Relaxed structures: InAs/In0.25Al0.0625Ga0.6875Sb on AlSb(001)

Each layer is strained to the substrate's lattice, and an alloy is one quasirandom cell.

Bulk In0.25Al0.0625Ga0.6875Sb, strained in its (001) plane (1 Al, 11 Ga, 4 In and 16 Sb atoms), relaxed in r2SCAN+rVV10:
32
Lattice="8.7186 0 0 0 8.7186 0 0 0 12.5344" pbc="T T T"
Ga 4.384 4.378 0.769
In 8.694 4.376 0.764
Ga 4.383 8.703 0.765
In 8.692 8.702 0.762
Sb 2.267 4.45 2.346
Sb 2.277 8.632 2.323
Sb 6.436 0 2.414
Sb 6.452 4.36 2.436
In 2.221 2.168 3.941
Ga 2.233 6.556 3.938
Ga 6.493 6.553 3.944
Ga 6.48 2.165 3.951
Sb 0.003 6.622 5.4
Sb 8.626 2.09 5.486
Sb 4.364 6.54 5.529
Sb 4.437 2.183 5.615
Ga 4.379 4.383 7.078
In 8.707 4.38 7.069
Ga 4.374 8.699 7.074
Ga 8.7 8.693 7.065
Sb 2.193 8.711 8.584
Sb 6.522 8.701 8.614
Sb 2.284 4.366 8.666
Sb 6.442 4.37 8.694
Al 2.229 2.162 10.161
Ga 6.484 2.159 10.161
Ga 2.238 6.557 10.153
Ga 6.491 6.555 10.158
Sb 8.707 2.18 11.59
Sb 8.713 6.539 11.561
Sb 4.367 2.167 11.785
Sb 4.379 6.554 11.753

A superlattice of the two layers (1 Al, 24 As, 16 Ga, 31 In and 24 Sb atoms), relaxed in r2SCAN:
96
Lattice="8.7186 0 0 0 8.7186 0 0 0 36.7978" pbc="T T T"
In 8.703 4.383 0.725
In 8.703 8.691 0.728
In 4.372 4.387 0.786
In 4.372 8.692 0.781
As 2.162 4.364 2.238
As 2.164 8.713 2.238
As 6.553 4.381 2.271
As 6.552 8.697 2.271
In 2.172 2.18 3.739
In 6.546 2.18 3.745
In 2.171 6.538 3.751
In 6.546 6.538 3.784
As 0.002 2.18 5.246
As 4.358 2.18 5.234
As 0.008 6.539 5.264
As 4.351 6.538 5.251
In 0.003 0.004 6.747
In 4.357 0.003 6.742
In 0.003 4.356 6.748
In 4.357 4.356 6.743
As 2.18 0.002 8.24
As 6.54 0.001 8.237
As 2.179 4.358 8.242
As 6.541 4.359 8.239
In 2.176 2.179 9.734
In 6.545 2.179 9.735
In 2.176 6.54 9.734
In 6.545 6.54 9.735
As 0.004 2.178 11.24
As 4.358 2.179 11.214
As 0.002 6.541 11.244
As 4.359 6.541 11.219
In 0.005 0.003 12.746
In 4.358 0.004 12.708
In 0.005 4.357 12.74
In 4.357 4.357 12.704
As 2.203 0.003 14.233
As 6.52 0.011 14.215
As 6.521 4.35 14.207
As 2.201 4.357 14.225
In 2.224 2.184 15.732
In 6.497 2.184 15.722
In 2.226 6.536 15.721
In 6.5 6.536 15.681
As 8.701 6.538 17.114
As 8.716 2.183 17.151
As 4.366 2.19 17.319
As 4.387 6.53 17.281
Ga 4.383 4.379 18.638
In 8.694 4.375 18.617
Ga 4.383 8.701 18.596
In 8.693 8.705 18.61
Sb 2.264 4.453 20.197
Sb 2.283 8.631 20.158
Sb 6.433 0.002 20.252
Sb 6.454 4.358 20.288
In 2.222 2.166 21.772
Ga 6.476 2.163 21.787
Ga 2.235 6.56 21.771
Ga 6.489 6.556 21.778
Sb 0.003 6.625 23.227
Sb 8.625 2.088 23.312
Sb 4.435 2.182 23.445
Sb 4.363 6.542 23.36
Ga 4.378 4.383 24.901
In 8.707 4.38 24.89
Ga 4.373 8.7 24.897
Ga 8.7 8.693 24.886
Sb 2.192 8.711 26.4
Sb 6.522 8.702 26.429
Sb 2.284 4.365 26.486
Sb 6.441 4.369 26.513
Al 2.23 2.158 27.974
Ga 6.483 2.156 27.974
Ga 2.237 6.559 27.965
Ga 6.489 6.557 27.971
Sb 8.708 2.177 29.394
Sb 8.712 6.541 29.365
Sb 4.367 2.159 29.595
Sb 4.377 6.56 29.564
Ga 4.382 4.376 31.095
In 8.694 4.375 31.091
Ga 4.382 8.703 31.126
In 8.693 8.702 31.097
Sb 2.269 4.446 32.661
Sb 6.448 4.36 32.748
Sb 2.263 8.633 32.675
Sb 6.454 8.717 32.762
In 2.205 2.183 34.276
Ga 6.492 2.182 34.275
Ga 2.217 6.537 34.263
Ga 6.505 6.536 34.273
Sb 0.005 6.536 35.735
Sb 8.617 2.18 35.825
Sb 4.358 6.537 35.814
Sb 4.444 2.182 35.908
